Relaxed structures from a DFT study of Ta(NH)Br2 adsorbed on N-terminated ε-TaN(10-11)

They can include metastable forms and reference structures, such as a clean host or a free molecule. Learned potentials proposed many of the starting structures, and made any amorphous part.

A slab (Br2HN49Ta49), relaxed in rev-vdW-DF2 with the first 56 atoms held:
101
Lattice="10.7408 0 0 0 10.4199 0 0 0 25" pbc="T T F"
N 3.712 1.023 6
N 9.083 3.628 6
N 3.712 6.233 6
N 9.083 8.838 6
Ta 5.541 0 6.553
Ta 0.17 2.605 6.553
Ta 5.541 5.21 6.553
Ta 0.17 7.815 6.553
Ta 2.224 0 6.961
N 7.594 0.559 6.961
Ta 7.594 2.605 6.961
N 2.224 3.164 6.961
Ta 2.224 5.21 6.961
N 7.594 5.769 6.961
Ta 7.594 7.815 6.961
N 2.224 8.374 6.961
Ta 9.648 0 7.369
Ta 4.277 2.605 7.369
Ta 9.648 5.21 7.369
Ta 4.277 7.815 7.369
N 0.735 1.023 7.922
N 6.106 3.628 7.922
N 0.735 6.233 7.922
N 6.106 8.838 7.922
N 5.292 1.023 8.447
N 10.662 3.628 8.447
N 5.292 6.233 8.447
N 10.662 8.838 8.447
Ta 7.12 0 9
Ta 1.75 2.605 9
Ta 7.12 5.21 9
Ta 1.75 7.815 9
Ta 3.803 0 9.408
N 9.174 0.559 9.408
Ta 9.174 2.605 9.408
N 3.803 3.164 9.408
Ta 3.803 5.21 9.408
N 9.174 5.769 9.408
Ta 9.174 7.815 9.408
N 3.803 8.374 9.408
Ta 0.486 0 9.816
Ta 5.857 2.605 9.816
Ta 0.486 5.21 9.816
Ta 5.857 7.815 9.816
N 2.315 1.023 10.369
N 7.685 3.628 10.369
N 2.315 6.233 10.369
N 7.685 8.838 10.369
N 6.872 1.023 10.894
N 1.501 3.628 10.894
N 6.872 6.233 10.894
N 1.501 8.838 10.894
Ta 8.7 0 11.447
Ta 3.33 2.605 11.447
Ta 8.7 5.21 11.447
Ta 3.33 7.815 11.447
N 0.022 5.784 11.808
Ta 5.386 10.413 11.849
N 0.011 0.55 11.867
Ta 0.022 2.592 11.866
N 5.381 3.166 11.857
Ta 5.391 5.206 11.851
Ta 0.011 7.816 11.861
N 5.385 8.372 11.862
Ta 7.437 2.604 12.266
Ta 2.082 5.199 12.253
Ta 7.442 7.824 12.279
Ta 2.063 10.417 12.267
N 3.896 1.022 12.79
N 9.274 3.623 12.803
N 3.917 6.234 12.796
N 9.254 8.842 12.82
N 3.03 3.587 13.348
N 8.433 6.197 13.316
N 3.034 8.814 13.343
N 8.408 0.996 13.363
Ta 10.37 5.212 13.846
Ta 4.958 2.639 13.928
Ta 10.346 10.4 13.943
Ta 4.984 7.836 13.951
Ta 6.841 0.017 14.264
N 1.619 0.601 14.318
Ta 1.464 2.616 14.299
N 6.966 3.209 14.27
N 1.651 5.784 14.28
Ta 1.489 7.797 14.273
N 6.979 8.442 14.295
Ta 6.934 5.219 14.387
Ta 3.712 0.048 14.596
Ta 3.741 5.247 14.602
Ta 9.022 2.637 14.652
Ta 9.068 7.698 14.671
N 5.35 0.999 15.162
N 5.349 6.209 15.187
N 10.723 8.749 15.158
N 0.001 3.671 15.29
N 8.135 6.333 16.078
Ta 9.585 4.976 16.476
H 7.476 6.66 16.803
Br 8.311 2.866 17.258
Br 0.663 5.991 17.789

A slab (Br2HN49Ta49), relaxed in rev-vdW-DF2 with the first 56 atoms held:
101
Lattice="10.7408 0 0 0 10.4199 0 0 0 25" pbc="T T F"
N 3.712 1.023 6
N 9.083 3.628 6
N 3.712 6.233 6
N 9.083 8.838 6
Ta 5.541 0 6.553
Ta 0.17 2.605 6.553
Ta 5.541 5.21 6.553
Ta 0.17 7.815 6.553
Ta 2.224 0 6.961
N 7.594 0.559 6.961
Ta 7.594 2.605 6.961
N 2.224 3.164 6.961
Ta 2.224 5.21 6.961
N 7.594 5.769 6.961
Ta 7.594 7.815 6.961
N 2.224 8.374 6.961
Ta 9.648 0 7.369
Ta 4.277 2.605 7.369
Ta 9.648 5.21 7.369
Ta 4.277 7.815 7.369
N 0.735 1.023 7.922
N 6.106 3.628 7.922
N 0.735 6.233 7.922
N 6.106 8.838 7.922
N 5.292 1.023 8.447
N 10.662 3.628 8.447
N 5.292 6.233 8.447
N 10.662 8.838 8.447
Ta 7.12 0 9
Ta 1.75 2.605 9
Ta 7.12 5.21 9
Ta 1.75 7.815 9
Ta 3.803 0 9.408
N 9.174 0.559 9.408
Ta 9.174 2.605 9.408
N 3.803 3.164 9.408
Ta 3.803 5.21 9.408
N 9.174 5.769 9.408
Ta 9.174 7.815 9.408
N 3.803 8.374 9.408
Ta 0.486 0 9.816
Ta 5.857 2.605 9.816
Ta 0.486 5.21 9.816
Ta 5.857 7.815 9.816
N 2.315 1.023 10.369
N 7.685 3.628 10.369
N 2.315 6.233 10.369
N 7.685 8.838 10.369
N 6.872 1.023 10.894
N 1.501 3.628 10.894
N 6.872 6.233 10.894
N 1.501 8.838 10.894
Ta 8.7 0 11.447
Ta 3.33 2.605 11.447
Ta 8.7 5.21 11.447
Ta 3.33 7.815 11.447
Ta 0.016 2.599 11.849
N 5.392 8.389 11.808
Ta 5.381 0.001 11.861
N 0.015 0.557 11.862
N 5.381 3.155 11.867
Ta 5.392 5.197 11.865
N 0.011 5.772 11.857
Ta 0.021 7.811 11.851
Ta 2.071 0.01 12.278
Ta 7.433 2.602 12.267
Ta 2.067 5.209 12.266
Ta 7.452 7.804 12.254
N 3.883 1.027 12.82
N 9.266 3.627 12.79
N 3.904 6.228 12.803
N 9.287 8.839 12.796
N 8.404 0.999 13.343
N 8.4 6.192 13.349
N 3.062 8.802 13.317
N 3.038 3.602 13.363
Ta 5 7.817 13.847
Ta 4.976 2.585 13.944
Ta 10.329 5.244 13.928
Ta 10.354 0.021 13.951
N 1.609 0.626 14.295
Ta 1.47 2.622 14.264
N 6.99 3.205 14.318
Ta 6.835 5.22 14.299
N 1.596 5.815 14.271
N 7.021 8.389 14.281
Ta 6.859 10.402 14.272
Ta 1.564 7.825 14.388
Ta 9.083 2.653 14.596
Ta 9.111 7.852 14.602
Ta 3.652 5.241 14.653
Ta 3.698 10.304 14.67
N 5.352 0.935 15.158
N 10.72 3.605 15.162
N 10.718 8.814 15.188
N 5.372 6.275 15.291
N 2.765 8.939 16.078
Ta 4.215 7.581 16.474
H 2.105 9.265 16.802
Br 2.943 5.472 17.258
Br 6.036 8.604 17.78

A slab (Br2HN49Ta49), relaxed in rev-vdW-DF2 with the first 56 atoms held:
101
Lattice="10.7408 0 0 0 10.4199 0 0 0 25" pbc="T T F"
N 3.712 1.023 6
N 9.083 3.628 6
N 3.712 6.233 6
N 9.083 8.838 6
Ta 5.541 0 6.553
Ta 0.17 2.605 6.553
Ta 5.541 5.21 6.553
Ta 0.17 7.815 6.553
Ta 2.224 0 6.961
N 7.594 0.559 6.961
Ta 7.594 2.605 6.961
N 2.224 3.164 6.961
Ta 2.224 5.21 6.961
N 7.594 5.769 6.961
Ta 7.594 7.815 6.961
N 2.224 8.374 6.961
Ta 9.648 0 7.369
Ta 4.277 2.605 7.369
Ta 9.648 5.21 7.369
Ta 4.277 7.815 7.369
N 0.735 1.023 7.922
N 6.106 3.628 7.922
N 0.735 6.233 7.922
N 6.106 8.838 7.922
N 5.292 1.023 8.447
N 10.662 3.628 8.447
N 5.292 6.233 8.447
N 10.662 8.838 8.447
Ta 7.12 0 9
Ta 1.75 2.605 9
Ta 7.12 5.21 9
Ta 1.75 7.815 9
Ta 3.803 0 9.408
N 9.174 0.559 9.408
Ta 9.174 2.605 9.408
N 3.803 3.164 9.408
Ta 3.803 5.21 9.408
N 9.174 5.769 9.408
Ta 9.174 7.815 9.408
N 3.803 8.374 9.408
Ta 0.486 0 9.816
Ta 5.857 2.605 9.816
Ta 0.486 5.21 9.816
Ta 5.857 7.815 9.816
N 2.315 1.023 10.369
N 7.685 3.628 10.369
N 2.315 6.233 10.369
N 7.685 8.838 10.369
N 6.872 1.023 10.894
N 1.501 3.628 10.894
N 6.872 6.233 10.894
N 1.501 8.838 10.894
Ta 8.7 0 11.447
Ta 3.33 2.605 11.447
Ta 8.7 5.21 11.447
Ta 3.33 7.815 11.447
N 0.006 0.553 11.85
Ta 0.029 7.789 11.849
Ta 0.006 2.596 11.859
N 5.379 3.164 11.853
Ta 5.394 5.2 11.858
N 0.019 5.748 11.861
N 5.388 8.37 11.852
Ta 5.397 10.41 11.86
Ta 7.432 2.596 12.29
Ta 2.081 5.219 12.272
Ta 7.451 7.817 12.259
Ta 2.056 10.413 12.261
N 3.887 1.009 12.785
N 9.252 3.619 12.823
N 3.91 6.232 12.804
N 9.292 8.828 12.787
N 8.431 6.219 13.318
N 3.052 8.823 13.33
N 8.432 0.999 13.352
N 3.022 3.605 13.36
Ta 4.888 2.588 13.884
Ta 10.367 5.197 13.934
Ta 4.98 7.834 13.926
Ta 10.347 10.41 13.926
Ta 1.474 2.562 14.245
N 1.623 0.543 14.336
Ta 6.898 5.257 14.265
N 1.65 5.801 14.326
Ta 1.511 7.812 14.27
N 7.035 8.397 14.315
Ta 6.915 10.399 14.28
N 6.931 3.219 14.371
Ta 3.702 0.009 14.588
Ta 9.107 7.842 14.597
Ta 9.046 2.578 14.718
Ta 3.729 5.251 14.65
N 0.04 3.566 15.123
N 5.423 6.24 15.125
N 0.012 8.774 15.164
N 5.384 0.958 15.287
N 4.628 3.625 15.799
Ta 6.266 2.41 16.298
H 3.885 3.29 16.439
Br 8.603 2.947 17.325
Br 5.385 1.838 18.563

A slab (Br2HN49Ta49), relaxed in rev-vdW-DF2 with the first 56 atoms held:
101
Lattice="10.7408 0 0 0 10.4199 0 0 0 25" pbc="T T F"
N 3.712 1.023 6
N 9.083 3.628 6
N 3.712 6.233 6
N 9.083 8.838 6
Ta 5.541 0 6.553
Ta 0.17 2.605 6.553
Ta 5.541 5.21 6.553
Ta 0.17 7.815 6.553
Ta 2.224 0 6.961
N 7.594 0.559 6.961
Ta 7.594 2.605 6.961
N 2.224 3.164 6.961
Ta 2.224 5.21 6.961
N 7.594 5.769 6.961
Ta 7.594 7.815 6.961
N 2.224 8.374 6.961
Ta 9.648 0 7.369
Ta 4.277 2.605 7.369
Ta 9.648 5.21 7.369
Ta 4.277 7.815 7.369
N 0.735 1.023 7.922
N 6.106 3.628 7.922
N 0.735 6.233 7.922
N 6.106 8.838 7.922
N 5.292 1.023 8.447
N 10.662 3.628 8.447
N 5.292 6.233 8.447
N 10.662 8.838 8.447
Ta 7.12 0 9
Ta 1.75 2.605 9
Ta 7.12 5.21 9
Ta 1.75 7.815 9
Ta 3.803 0 9.408
N 9.174 0.559 9.408
Ta 9.174 2.605 9.408
N 3.803 3.164 9.408
Ta 3.803 5.21 9.408
N 9.174 5.769 9.408
Ta 9.174 7.815 9.408
N 3.803 8.374 9.408
Ta 0.486 0 9.816
Ta 5.857 2.605 9.816
Ta 0.486 5.21 9.816
Ta 5.857 7.815 9.816
N 2.315 1.023 10.369
N 7.685 3.628 10.369
N 2.315 6.233 10.369
N 7.685 8.838 10.369
N 6.872 1.023 10.894
N 1.501 3.628 10.894
N 6.872 6.233 10.894
N 1.501 8.838 10.894
Ta 8.7 0 11.447
Ta 3.33 2.605 11.447
Ta 8.7 5.21 11.447
Ta 3.33 7.815 11.447
Ta 0.026 2.581 11.85
N 0.009 5.757 11.841
N 5.393 8.388 11.809
Ta 5.391 0.01 11.864
N 0.022 0.543 11.864
N 5.391 3.173 11.861
Ta 5.394 5.211 11.869
Ta 0.018 7.805 11.859
Ta 2.076 0.004 12.287
Ta 7.441 2.611 12.277
Ta 2.058 5.196 12.256
Ta 7.451 7.803 12.264
N 3.891 1.033 12.815
N 9.28 3.617 12.785
N 3.871 6.23 12.771
N 9.266 8.839 12.801
N 3.047 3.61 13.334
N 8.425 6.179 13.34
N 8.429 1.002 13.359
N 3.058 8.81 13.389
Ta 4.928 7.832 13.805
Ta 4.978 2.651 13.932
Ta 10.36 5.202 13.911
Ta 10.372 10.413 13.93
Ta 1.46 7.772 14.245
Ta 6.862 0.042 14.329
N 1.638 0.588 14.326
Ta 1.502 2.597 14.275
N 7.017 3.258 14.328
N 1.634 5.761 14.325
N 7.002 8.406 14.284
Ta 6.893 5.245 14.412
Ta 9.108 2.628 14.59
Ta 3.718 5.267 14.579
Ta 3.767 0.007 14.671
Ta 9.111 7.728 14.675
N 5.369 1.069 15.146
N 0.012 3.586 15.161
N 10.737 8.755 15.163
N 5.225 6.346 15.387
N 7.866 6.654 16.051
Ta 6.234 7.938 16.135
H 8.249 6.149 16.855
Br 3.887 9.054 17.08
Br 7.581 9.979 17.099
